Relaxed structures from a DFT study of these cases:
- bis(ethylbenzene)molybdenum adsorbed on a full inhibitor layer of acetic acid (bound by AcOH → C2H3O* + O* + ½ H2; 3.9 per nm²) on bare Mo(110)
- the reaction Mo(PhEt)2 → C16H19Mo* + H* (by C-H scission; Mo(PhEt)2 = bis(ethylbenzene)molybdenum) at a full inhibitor layer of acetic acid (bound by AcOH → C2H3O* + O* + ½ H2; 3.9 per nm²) on bare Mo(110)
- bis(ethylbenzene)molybdenum adsorbed on a full inhibitor layer of acetic acid (bound by AcOH → C2H3O* + O* + ½ H2; 3.9 per nm²), less one molecule per cell, on bare Mo(110)
- the reaction Mo(PhEt)2 → C16H19Mo* + H* (by C-H scission; Mo(PhEt)2 = bis(ethylbenzene)molybdenum) at a full inhibitor layer of acetic acid (bound by AcOH → C2H3O* + O* + ½ H2; 3.9 per nm²), less one molecule per cell, on bare Mo(110)

They can include metastable forms and reference structures, such as a clean host or a free molecule. Learned potentials proposed many of the starting structures, and made any amorphous part.

A slab (C28H38Mo89O12), relaxed in r2SCAN+rVV10 with the first 44 atoms held:
167
Lattice="12.9631 0 0 -6.1003 11.8623 0 0 0 27.5" pbc="T T F"
Mo 6.482 0 6
Mo 9.15 0.539 6
Mo 11.819 1.078 6
Mo 1.525 1.618 6
Mo 4.194 2.157 6
Mo 6.863 2.696 6
Mo 9.532 3.235 6
Mo -0.762 3.774 6
Mo 1.906 4.314 6
Mo 4.575 4.853 6
Mo 7.244 5.392 6
Mo -3.05 5.931 6
Mo -0.381 6.47 6
Mo 2.288 7.01 6
Mo 4.957 7.549 6
Mo 7.625 8.088 6
Mo -2.669 8.627 6
Mo 0 9.166 6
Mo 2.669 9.706 6
Mo 5.338 10.245 6
Mo -4.957 10.784 6
Mo -2.288 11.323 6
Mo 0 0 8.223
Mo 2.669 0.539 8.223
Mo 5.338 1.078 8.223
Mo 8.007 1.618 8.223
Mo 10.676 2.157 8.223
Mo 0.381 2.696 8.223
Mo 3.05 3.235 8.223
Mo 5.719 3.774 8.223
Mo 8.388 4.314 8.223
Mo -1.906 4.853 8.223
Mo 0.763 5.392 8.223
Mo 3.431 5.931 8.223
Mo 6.1 6.47 8.223
Mo 8.769 7.01 8.223
Mo -1.525 7.549 8.223
Mo 1.144 8.088 8.223
Mo 3.813 8.627 8.223
Mo 6.482 9.166 8.223
Mo -3.813 9.706 8.223
Mo -1.144 10.245 8.223
Mo 1.525 10.784 8.223
Mo 4.194 11.323 8.223
Mo 1.888 4.323 10.423
Mo 4.602 4.847 10.427
Mo 9.893 5.933 10.443
Mo 2.319 7.001 10.421
Mo 0.023 9.154 10.383
Mo 2.69 9.716 10.449
Mo 0.381 11.836 10.431
Mo 9.143 0.561 10.478
Mo 11.827 1.079 10.471
Mo 1.536 1.63 10.454
Mo 4.186 2.166 10.464
Mo 6.858 2.708 10.455
Mo 9.513 3.251 10.512
Mo -0.768 3.759 10.454
Mo 7.263 5.417 10.459
Mo -0.388 6.475 10.461
Mo 4.986 7.556 10.497
Mo 7.631 8.113 10.468
Mo -2.647 8.651 10.509
Mo 5.333 10.267 10.46
Mo -4.916 10.8 10.475
Mo -2.289 11.34 10.502
Mo 0.786 5.427 12.548
Mo 0.013 0.144 12.575
Mo 3.079 3.289 12.584
Mo 5.746 3.816 12.611
Mo 3.384 5.917 12.639
Mo -1.538 7.591 12.633
Mo 1.202 8.09 12.607
Mo 3.883 8.648 12.613
Mo 1.477 10.726 12.626
Mo 5.383 1.097 12.653
Mo 7.963 1.564 12.699
Mo 10.676 2.194 12.69
Mo 0.272 2.801 12.711
Mo 8.427 4.245 12.684
Mo -1.823 4.926 12.675
Mo 6.048 6.45 12.666
Mo 8.822 7.083 12.727
Mo 6.576 9.282 12.697
Mo -3.912 9.818 12.749
Mo -1.092 10.275 12.744
Mo 4.211 11.295 12.744
Mo 2.682 0.649 12.764
O 1.836 6.573 13.838
O 4.492 7.085 13.816
O 8.696 0.007 13.854
O 9.109 2.737 13.897
O -0.251 4.363 13.908
O 4.954 9.781 13.879
C 4.605 2.449 14.115
O 9.422 5.537 14.15
O 7.148 7.646 14.105
O -0.356 8.614 14.145
O 11.492 0.573 14.17
C -2.406 6.377 14.218
C 0.643 9.58 14.245
C -0.532 1.572 14.254
O 3.248 2.152 14.319
C 8.148 8.617 14.295
C -2.022 11.272 14.321
O -3.398 11.144 14.368
H 6.014 3.922 14.93
C 5.235 3.198 15.264
C -1.901 6.446 15.628
H 5.647 0.067 15.663
C -0.107 1.808 15.67
H 0.674 2.563 15.725
H -0.933 6.944 15.666
C 1.161 9.682 15.651
C -1.511 11.671 15.678
H 4.481 3.762 15.821
H 2.229 3.963 15.801
H 4.29 8.56 15.811
C 8.385 8.821 15.761
H 1.814 10.549 15.756
H 5.769 2.516 15.935
H 1.744 8.783 15.879
H -3.616 9.294 15.943
H -1.795 5.428 16.016
H 2.798 5.621 15.999
H 4.004 0.643 16.073
H 0.267 0.872 16.101
H 5.114 6.244 16.07
H 1.094 5.238 16.197
H 7.755 5.308 16.226
H 7.6 9.465 16.173
H -0.968 2.145 16.258
H -2.602 6.987 16.27
H 8.328 7.863 16.285
C 2.105 4.873 16.39
H 0.341 9.745 16.372
H -1.654 10.822 16.359
C 4.849 8.293 16.696
C 5.329 6.97 16.845
H 8.274 4.002 17.291
C 7.914 5.032 17.271
H 1.351 7.136 17.385
H 4.746 10.269 17.577
H 5.875 4.489 17.719
H 8.705 5.675 17.663
C 5.122 9.26 17.69
C 2.36 4.606 17.865
H 3.28 4.024 17.992
C 6.082 6.587 17.985
C 6.629 5.191 18.086
H 1.554 3.981 18.274
C 1.877 7.074 18.329
C 2.477 5.845 18.714
Mo 4.089 7.48 18.696
C 5.864 8.895 18.84
H 1.551 9.164 18.816
C 6.344 7.565 18.981
H 6.811 4.944 19.136
C 1.993 8.23 19.143
H 6.059 9.624 19.617
C 3.201 5.803 19.937
H 6.904 7.285 19.867
H 3.688 4.881 20.231
C 2.705 8.17 20.367
C 3.312 6.952 20.763
H 2.814 9.056 20.979
H 3.88 6.904 21.683

A slab (C28H38Mo89O12), relaxed in r2SCAN+rVV10 with the first 44 atoms held:
167
Lattice="12.9631 0 0 -6.1003 11.8623 0 0 0 27.5" pbc="T T F"
Mo 6.482 0 6
Mo 9.15 0.539 6
Mo 11.819 1.078 6
Mo 1.525 1.618 6
Mo 4.194 2.157 6
Mo 6.863 2.696 6
Mo 9.532 3.235 6
Mo -0.762 3.774 6
Mo 1.906 4.314 6
Mo 4.575 4.853 6
Mo 7.244 5.392 6
Mo -3.05 5.931 6
Mo -0.381 6.47 6
Mo 2.288 7.01 6
Mo 4.957 7.549 6
Mo 7.625 8.088 6
Mo -2.669 8.627 6
Mo 0 9.166 6
Mo 2.669 9.706 6
Mo 5.338 10.245 6
Mo -4.957 10.784 6
Mo -2.288 11.323 6
Mo 0 0 8.223
Mo 2.669 0.539 8.223
Mo 5.338 1.078 8.223
Mo 8.007 1.618 8.223
Mo 10.676 2.157 8.223
Mo 0.381 2.696 8.223
Mo 3.05 3.235 8.223
Mo 5.719 3.774 8.223
Mo 8.388 4.314 8.223
Mo -1.906 4.853 8.223
Mo 0.763 5.392 8.223
Mo 3.431 5.931 8.223
Mo 6.1 6.47 8.223
Mo 8.769 7.01 8.223
Mo -1.525 7.549 8.223
Mo 1.144 8.088 8.223
Mo 3.813 8.627 8.223
Mo 6.482 9.166 8.223
Mo -3.813 9.706 8.223
Mo -1.144 10.245 8.223
Mo 1.525 10.784 8.223
Mo 4.194 11.323 8.223
Mo 1.888 4.323 10.423
Mo 4.602 4.848 10.427
Mo 9.894 5.933 10.442
Mo 2.32 7.001 10.421
Mo 0.023 9.154 10.383
Mo 2.689 9.716 10.449
Mo 0.381 11.836 10.431
Mo 9.144 0.562 10.479
Mo 11.828 1.079 10.471
Mo 1.536 1.628 10.453
Mo 4.186 2.166 10.464
Mo 6.857 2.708 10.455
Mo 9.515 3.251 10.512
Mo -0.767 3.759 10.454
Mo 7.263 5.416 10.458
Mo -0.388 6.475 10.462
Mo 4.986 7.557 10.497
Mo 7.631 8.112 10.468
Mo -2.647 8.651 10.509
Mo 5.332 10.267 10.46
Mo -4.917 10.798 10.474
Mo -2.289 11.34 10.502
Mo 0.785 5.427 12.549
Mo 0.013 0.141 12.572
Mo 3.078 3.288 12.584
Mo 5.745 3.816 12.611
Mo 3.384 5.917 12.638
Mo -1.538 7.592 12.634
Mo 1.201 8.09 12.608
Mo 3.882 8.65 12.614
Mo 1.473 10.727 12.627
Mo 5.383 1.099 12.655
Mo 7.962 1.565 12.699
Mo 10.678 2.196 12.692
Mo 0.276 2.802 12.712
Mo 8.425 4.245 12.684
Mo -1.825 4.927 12.673
Mo 6.047 6.45 12.667
Mo 8.822 7.084 12.729
Mo 6.578 9.279 12.698
Mo -3.915 9.818 12.749
Mo -1.092 10.276 12.745
Mo 4.209 11.295 12.744
Mo 2.684 0.647 12.763
O 1.836 6.573 13.838
O 4.491 7.086 13.817
O 8.696 0.006 13.853
O 9.109 2.737 13.897
O -0.253 4.363 13.908
O 4.955 9.782 13.879
C 4.602 2.452 14.117
O 9.427 5.532 14.149
O 7.149 7.643 14.107
O -0.357 8.614 14.146
O 11.484 0.594 14.165
C -2.406 6.379 14.218
C 0.643 9.579 14.246
C -0.507 1.564 14.251
O 3.246 2.151 14.319
C 8.148 8.614 14.296
C -2.025 11.271 14.322
O -3.4 11.142 14.368
H 6.012 3.917 14.942
C 5.225 3.201 15.27
C -1.903 6.451 15.629
H 5.644 0.068 15.663
C -0.063 1.78 15.665
H 0.807 2.433 15.705
H -0.943 6.962 15.671
C 1.162 9.678 15.652
C -1.514 11.67 15.678
H 4.468 3.772 15.816
H 2.193 4.002 15.785
H 4.287 8.557 15.821
C 8.387 8.82 15.762
H 1.824 10.539 15.756
H 5.746 2.517 15.95
H 1.735 8.772 15.882
H -3.61 9.284 15.943
H -1.784 5.432 16.013
H 2.784 5.648 16.002
H 4 0.642 16.073
H 0.19 0.817 16.122
H 5.116 6.242 16.068
H -0.876 2.239 16.239
H 1.078 5.282 16.21
H 7.753 5.302 16.208
H 7.609 9.474 16.171
H -2.614 6.978 16.272
H 8.32 7.865 16.289
C 2.086 4.904 16.389
H 0.343 9.751 16.374
H -1.657 10.822 16.359
C 4.851 8.289 16.702
C 5.333 6.966 16.846
H 8.272 3.988 17.263
C 7.918 5.021 17.251
H 1.352 7.158 17.43
H 8.716 5.657 17.639
H 4.75 10.262 17.59
H 5.881 4.483 17.715
C 5.129 9.253 17.697
C 2.351 4.613 17.858
H 3.266 4.019 17.969
C 6.094 6.581 17.979
C 6.64 5.184 18.075
H 1.542 3.992 18.265
C 1.89 7.077 18.366
C 2.489 5.839 18.722
Mo 4.108 7.468 18.708
C 5.881 8.887 18.84
H 1.582 9.161 18.891
C 6.365 7.558 18.975
H 6.83 4.936 19.124
C 2.022 8.22 19.197
H 6.086 9.616 19.614
C 3.232 5.775 19.933
H 6.934 7.278 19.854
H 3.725 4.848 20.2
C 2.75 8.135 20.41
C 3.36 6.91 20.776
H 2.873 9.011 21.034
H 3.947 6.846 21.684

A slab (C28H38Mo89O12, net moment 0.4 μB), relaxed in r2SCAN+rVV10 with the first 44 atoms held:
167
Lattice="12.9631 0 0 -6.1003 11.8623 0 0 0 27.5" pbc="T T F"
Mo 6.482 0 6
Mo 9.15 0.539 6
Mo 11.819 1.078 6
Mo 1.525 1.618 6
Mo 4.194 2.157 6
Mo 6.863 2.696 6
Mo 9.532 3.235 6
Mo -0.762 3.774 6
Mo 1.906 4.314 6
Mo 4.575 4.853 6
Mo 7.244 5.392 6
Mo -3.05 5.931 6
Mo -0.381 6.47 6
Mo 2.288 7.01 6
Mo 4.957 7.549 6
Mo 7.625 8.088 6
Mo -2.669 8.627 6
Mo 0 9.166 6
Mo 2.669 9.706 6
Mo 5.338 10.245 6
Mo -4.957 10.784 6
Mo -2.288 11.323 6
Mo 0 0 8.223
Mo 2.669 0.539 8.223
Mo 5.338 1.078 8.223
Mo 8.007 1.618 8.223
Mo 10.676 2.157 8.223
Mo 0.381 2.696 8.223
Mo 3.05 3.235 8.223
Mo 5.719 3.774 8.223
Mo 8.388 4.314 8.223
Mo -1.906 4.853 8.223
Mo 0.763 5.392 8.223
Mo 3.431 5.931 8.223
Mo 6.1 6.47 8.223
Mo 8.769 7.01 8.223
Mo -1.525 7.549 8.223
Mo 1.144 8.088 8.223
Mo 3.813 8.627 8.223
Mo 6.482 9.166 8.223
Mo -3.813 9.706 8.223
Mo -1.144 10.245 8.223
Mo 1.525 10.784 8.223
Mo 4.194 11.323 8.223
Mo 1.888 4.322 10.424
Mo 4.603 4.848 10.427
Mo 9.893 5.933 10.443
Mo 2.319 7.001 10.422
Mo 0.023 9.153 10.383
Mo 2.689 9.716 10.449
Mo 0.381 11.836 10.431
Mo 9.143 0.561 10.478
Mo 11.828 1.079 10.471
Mo 1.536 1.629 10.453
Mo 4.186 2.166 10.464
Mo 6.857 2.708 10.455
Mo 9.514 3.251 10.512
Mo -0.768 3.759 10.454
Mo 7.263 5.416 10.458
Mo -0.388 6.475 10.462
Mo 4.986 7.557 10.497
Mo 7.631 8.113 10.468
Mo -2.647 8.651 10.509
Mo 5.333 10.267 10.46
Mo -4.917 10.799 10.475
Mo -2.29 11.34 10.502
Mo 0.786 5.427 12.549
Mo 0.014 0.144 12.576
Mo 3.079 3.289 12.585
Mo 5.746 3.816 12.611
Mo 3.384 5.917 12.639
Mo -1.538 7.591 12.634
Mo 1.201 8.09 12.608
Mo 3.882 8.649 12.613
Mo 1.474 10.726 12.626
Mo 5.383 1.097 12.654
Mo 7.963 1.564 12.7
Mo 10.677 2.195 12.69
Mo 0.274 2.801 12.711
Mo 8.426 4.245 12.685
Mo -1.823 4.926 12.675
Mo 6.048 6.45 12.666
Mo 8.822 7.083 12.728
Mo 6.576 9.281 12.698
Mo -3.914 9.818 12.748
Mo -1.092 10.275 12.744
Mo 4.21 11.296 12.743
Mo 2.682 0.649 12.764
O 1.836 6.573 13.841
O 4.491 7.085 13.819
O 8.696 0.005 13.854
O 9.109 2.737 13.898
O -0.251 4.364 13.91
O 4.953 9.781 13.881
C 4.605 2.451 14.116
O 7.147 7.645 14.108
O -0.357 8.613 14.147
O 11.493 0.575 14.171
O 9.423 5.536 14.152
C -2.404 6.376 14.218
C 0.641 9.58 14.245
C -0.53 1.574 14.254
O 3.248 2.153 14.321
C 8.148 8.616 14.294
C -2.022 11.273 14.32
O -3.398 11.143 14.368
H 6.015 3.92 14.933
C 5.235 3.198 15.266
C -1.898 6.446 15.629
H 5.647 0.068 15.662
C -0.103 1.808 15.67
H 0.685 2.556 15.724
H -0.932 6.946 15.666
C 1.159 9.684 15.651
C -1.511 11.672 15.677
H 4.481 3.762 15.821
H 2.226 3.963 15.789
H 4.291 8.56 15.797
C 8.387 8.822 15.76
H 1.813 10.551 15.756
H 5.766 2.514 15.938
H 1.742 8.783 15.879
H -3.612 9.294 15.941
H -1.791 5.428 16.017
H 2.795 5.619 15.982
H 4.003 0.645 16.071
H 0.264 0.87 16.101
H 5.115 6.248 16.056
H 1.093 5.238 16.187
H 7.757 5.307 16.214
H 7.605 9.47 16.171
H -0.961 2.153 16.258
H -2.6 6.986 16.27
H 8.331 7.865 16.286
C 2.103 4.873 16.378
H 0.34 9.747 16.373
H -1.655 10.824 16.359
C 4.853 8.295 16.682
C 5.332 6.973 16.832
H 8.273 4.001 17.279
C 7.915 5.032 17.259
H 1.363 7.14 17.369
H 4.744 10.271 17.563
H 5.876 4.492 17.708
H 8.708 5.674 17.651
C 5.125 9.263 17.675
C 2.363 4.606 17.852
H 3.28 4.022 17.979
C 6.086 6.59 17.971
C 6.63 5.194 18.074
H 1.555 3.986 18.264
C 1.885 7.075 18.315
C 2.483 5.846 18.7
Mo 4.095 7.484 18.687
C 5.871 8.899 18.823
H 1.561 9.166 18.803
C 6.351 7.57 18.965
H 6.812 4.948 19.124
C 1.999 8.231 19.132
H 6.067 9.629 19.599
C 3.209 5.804 19.922
H 6.91 7.291 19.852
H 3.704 4.883 20.21
C 2.708 8.168 20.357
C 3.318 6.952 20.75
H 2.813 9.053 20.972
H 3.891 6.904 21.668

A slab (C28H38Mo89O12), relaxed in r2SCAN+rVV10 with the first 44 atoms held:
167
Lattice="12.9631 0 0 -6.1003 11.8623 0 0 0 27.5" pbc="T T F"
Mo 6.482 0 6
Mo 9.15 0.539 6
Mo 11.819 1.078 6
Mo 1.525 1.618 6
Mo 4.194 2.157 6
Mo 6.863 2.696 6
Mo 9.532 3.235 6
Mo -0.762 3.774 6
Mo 1.906 4.314 6
Mo 4.575 4.853 6
Mo 7.244 5.392 6
Mo -3.05 5.931 6
Mo -0.381 6.47 6
Mo 2.288 7.01 6
Mo 4.957 7.549 6
Mo 7.625 8.088 6
Mo -2.669 8.627 6
Mo 0 9.166 6
Mo 2.669 9.706 6
Mo 5.338 10.245 6
Mo -4.957 10.784 6
Mo -2.288 11.323 6
Mo 0 0 8.223
Mo 2.669 0.539 8.223
Mo 5.338 1.078 8.223
Mo 8.007 1.618 8.223
Mo 10.676 2.157 8.223
Mo 0.381 2.696 8.223
Mo 3.05 3.235 8.223
Mo 5.719 3.774 8.223
Mo 8.388 4.314 8.223
Mo -1.906 4.853 8.223
Mo 0.763 5.392 8.223
Mo 3.431 5.931 8.223
Mo 6.1 6.47 8.223
Mo 8.769 7.01 8.223
Mo -1.525 7.549 8.223
Mo 1.144 8.088 8.223
Mo 3.813 8.627 8.223
Mo 6.482 9.166 8.223
Mo -3.813 9.706 8.223
Mo -1.144 10.245 8.223
Mo 1.525 10.784 8.223
Mo 4.194 11.323 8.223
Mo 1.525 1.613 10.435
Mo -0.762 3.76 10.448
Mo 1.907 4.314 10.436
Mo 9.902 5.932 10.439
Mo 2.319 7.009 10.41
Mo 0.017 9.16 10.391
Mo 2.679 9.726 10.447
Mo 5.323 10.258 10.436
Mo 0.387 11.86 10.426
Mo 9.148 0.564 10.474
Mo 11.822 1.072 10.458
Mo 4.196 2.168 10.45
Mo 6.869 2.71 10.458
Mo 9.513 3.257 10.503
Mo 4.626 4.863 10.468
Mo 7.248 5.424 10.493
Mo -0.379 6.481 10.456
Mo 4.975 7.568 10.5
Mo 7.629 8.094 10.478
Mo -2.654 8.649 10.517
Mo -4.942 10.786 10.464
Mo -2.294 11.324 10.491
Mo 0.788 5.431 12.531
Mo -0.017 0.149 12.564
Mo 5.389 1.073 12.597
Mo 3.073 3.255 12.551
Mo 3.369 5.973 12.64
Mo -1.548 7.585 12.64
Mo 1.211 8.108 12.633
Mo 3.882 8.646 12.605
Mo 6.533 9.25 12.64
Mo 1.5 10.743 12.605
Mo 2.66 0.604 12.692
Mo 8.016 1.586 12.687
Mo 10.709 2.176 12.683
Mo 0.289 2.789 12.685
Mo 5.782 3.846 12.713
Mo 8.447 4.243 12.691
Mo -1.799 4.932 12.658
Mo 8.8 7.034 12.717
Mo -1.13 10.248 12.735
Mo 4.207 11.312 12.736
Mo -3.869 9.793 12.786
Mo 6.107 6.348 12.888
H 4.029 4.453 13.54
O 8.698 0.03 13.857
O 9.152 2.743 13.896
O -0.23 4.351 13.886
O 1.796 6.557 13.858
O 4.435 7.143 13.945
O 4.943 9.784 13.857
C 4.192 1.749 14.092
O 9.559 5.479 14.124
O -0.262 8.621 14.115
O 11.492 0.554 14.2
C -0.549 1.576 14.241
C -2.356 6.416 14.224
O 7.34 7.667 14.175
C 0.582 9.735 14.245
C 7.855 8.99 14.315
O 2.933 2.086 14.371
O -3.458 11.197 14.382
C -2.385 10.392 14.45
H 5.978 0.706 14.777
C 5.975 5.083 14.965
C 5.099 1.246 15.185
H 3.907 4.312 15.258
H 2.596 8.394 15.429
H 7.968 5.815 15.484
C -0.109 1.87 15.643
C -1.828 6.431 15.629
H 0.675 2.626 15.662
C 4.864 4.494 15.727
H -0.884 6.971 15.682
C 7.538 9.511 15.681
C 0.871 10.108 15.675
H 1.847 10.59 15.741
H 4.55 0.545 15.816
H 5.513 2.052 15.786
C 7.127 5.241 15.841
H 6.457 9.616 15.77
C -2.254 9.789 15.824
H -4.963 10.48 15.845
Mo 4.969 6.772 15.946
H -1.377 9.17 15.931
H -1.662 5.401 15.958
H -3.124 9.173 16.043
H 0.268 0.954 16.11
H 0.134 10.819 16.052
H -0.965 2.231 16.222
H 9.727 3.51 16.22
H 4.492 9.778 16.19
H -2.545 6.903 16.308
C 3.179 8.074 16.279
H 0.851 9.235 16.331
H 2.145 6.164 16.429
H 7.872 8.807 16.453
H -2.231 10.586 16.577
C 4.292 8.831 16.673
C 2.963 6.769 16.796
C 5.093 3.736 16.913
C 7.324 4.56 17.038
H 4.261 3.158 17.305
C 9.569 3.484 17.3
H 9.125 2.514 17.538
C 6.303 3.734 17.548
H 9.128 5.585 17.52
C 5.231 8.262 17.59
C 8.648 4.628 17.738
H 10.536 3.55 17.806
C 3.819 6.309 17.852
H 6.112 8.822 17.872
H 3.648 5.332 18.286
C 4.923 7.056 18.285
H 6.469 3.148 18.446
H 8.496 4.581 18.821
H 6.869 6.776 19.096
C 5.83 6.576 19.377
H 5.737 5.495 19.491
H 5.609 8.356 20.608
C 5.51 7.273 20.702
H 4.487 7.059 21.014
H 6.186 6.937 21.491

A slab (C28H38Mo89O12), relaxed in r2SCAN+rVV10 with the first 44 atoms held:
167
Lattice="12.9631 0 0 -6.1003 11.8623 0 0 0 27.5" pbc="T T F"
Mo 6.482 0 6
Mo 9.15 0.539 6
Mo 11.819 1.078 6
Mo 1.525 1.618 6
Mo 4.194 2.157 6
Mo 6.863 2.696 6
Mo 9.532 3.235 6
Mo -0.762 3.774 6
Mo 1.906 4.314 6
Mo 4.575 4.853 6
Mo 7.244 5.392 6
Mo -3.05 5.931 6
Mo -0.381 6.47 6
Mo 2.288 7.01 6
Mo 4.957 7.549 6
Mo 7.625 8.088 6
Mo -2.669 8.627 6
Mo 0 9.166 6
Mo 2.669 9.706 6
Mo 5.338 10.245 6
Mo -4.957 10.784 6
Mo -2.288 11.323 6
Mo 0 0 8.223
Mo 2.669 0.539 8.223
Mo 5.338 1.078 8.223
Mo 8.007 1.618 8.223
Mo 10.676 2.157 8.223
Mo 0.381 2.696 8.223
Mo 3.05 3.235 8.223
Mo 5.719 3.774 8.223
Mo 8.388 4.314 8.223
Mo -1.906 4.853 8.223
Mo 0.763 5.392 8.223
Mo 3.431 5.931 8.223
Mo 6.1 6.47 8.223
Mo 8.769 7.01 8.223
Mo -1.525 7.549 8.223
Mo 1.144 8.088 8.223
Mo 3.813 8.627 8.223
Mo 6.482 9.166 8.223
Mo -3.813 9.706 8.223
Mo -1.144 10.245 8.223
Mo 1.525 10.784 8.223
Mo 4.194 11.323 8.223
Mo 1.528 1.612 10.433
Mo -0.763 3.76 10.445
Mo 1.899 4.318 10.432
Mo 9.902 5.934 10.438
Mo 2.318 7.011 10.411
Mo 0.015 9.165 10.399
Mo 5.321 10.255 10.435
Mo 0.399 11.848 10.41
Mo 9.148 0.564 10.474
Mo 11.823 1.071 10.461
Mo 4.201 2.167 10.459
Mo 6.871 2.717 10.453
Mo 9.514 3.252 10.508
Mo 4.622 4.864 10.463
Mo 7.25 5.418 10.497
Mo -0.381 6.486 10.459
Mo 4.977 7.564 10.499
Mo 7.63 8.094 10.476
Mo -2.654 8.648 10.511
Mo 2.684 9.72 10.451
Mo -4.939 10.787 10.466
Mo -2.293 11.325 10.492
Mo 3.062 3.258 12.528
Mo 0.785 5.437 12.534
Mo -0.013 0.147 12.553
Mo 5.357 1.139 12.579
Mo -1.799 4.931 12.647
Mo 3.369 5.971 12.637
Mo -1.554 7.605 12.638
Mo 1.214 8.106 12.637
Mo 3.885 8.642 12.61
Mo 6.534 9.245 12.643
Mo 1.491 10.747 12.612
Mo 2.687 0.618 12.713
Mo 7.975 1.58 12.705
Mo 10.685 2.184 12.69
Mo 0.279 2.785 12.683
Mo 5.792 3.828 12.733
Mo 8.449 4.25 12.694
Mo 8.801 7.028 12.718
Mo -1.128 10.277 12.739
Mo 4.211 11.308 12.736
Mo -3.871 9.787 12.781
Mo 6.113 6.364 12.864
H 4.046 4.442 13.521
O 8.701 0.029 13.851
O 9.139 2.743 13.898
O -0.236 4.352 13.881
O 1.795 6.556 13.864
O 4.445 7.125 13.947
O 4.942 9.783 13.861
O 9.585 5.477 14.125
O -0.271 8.627 14.114
O 11.504 0.551 14.199
C -0.534 1.568 14.236
C -2.33 6.414 14.218
O 7.33 7.672 14.171
C 0.591 9.724 14.249
C 4.259 1.593 14.274
O 3.002 2.071 14.321
C 7.85 8.994 14.315
C -2.409 10.363 14.448
O -3.472 11.186 14.381
C 6.036 5.059 14.929
H 3.993 4.234 15.232
H 5.084 0.058 15.465
H 7.998 5.871 15.462
H 2.601 8.313 15.461
C 4.791 1.096 15.588
C -0.074 1.853 15.634
H 0.706 2.613 15.646
C -1.767 6.411 15.609
H -0.834 6.969 15.649
C 4.952 4.429 15.691
C 7.543 9.508 15.685
C 0.928 10.047 15.68
H 1.918 10.499 15.733
C 7.183 5.255 15.807
H 6.461 9.601 15.788
C -2.297 9.734 15.815
H -4.964 10.48 15.846
H 5.679 1.648 15.891
H -1.572 5.378 15.913
Mo 5.006 6.72 15.931
H -3.06 8.968 15.936
H -1.34 9.26 15.982
H 0.317 0.936 16.086
H 0.232 10.772 16.105
H -0.922 2.203 16.232
H 9.831 3.555 16.201
H 4.48 9.72 16.234
H -2.473 6.854 16.317
C 3.198 7.99 16.299
H 0.896 9.155 16.309
H 4.025 1.16 16.366
H 2.198 6.058 16.412
H 7.897 8.808 16.451
H -2.469 10.497 16.58
C 4.302 8.757 16.692
C 3.009 6.668 16.785
C 5.204 3.692 16.88
C 7.409 4.567 16.994
H 4.383 3.118 17.293
C 9.674 3.544 17.281
H 9.251 2.569 17.536
C 6.416 3.709 17.506
H 9.186 5.639 17.472
C 5.261 8.183 17.59
C 8.727 4.675 17.698
H 10.638 3.642 17.786
C 3.868 6.214 17.843
H 6.138 8.748 17.873
H 3.702 5.238 18.279
C 4.961 6.971 18.281
H 6.597 3.136 18.409
H 8.569 4.637 18.782
H 6.905 6.707 19.102
C 5.866 6.499 19.377
H 5.78 5.417 19.491
H 5.624 8.277 20.607
C 5.533 7.193 20.7
H 4.51 6.971 21.007
H 6.207 6.863 21.492
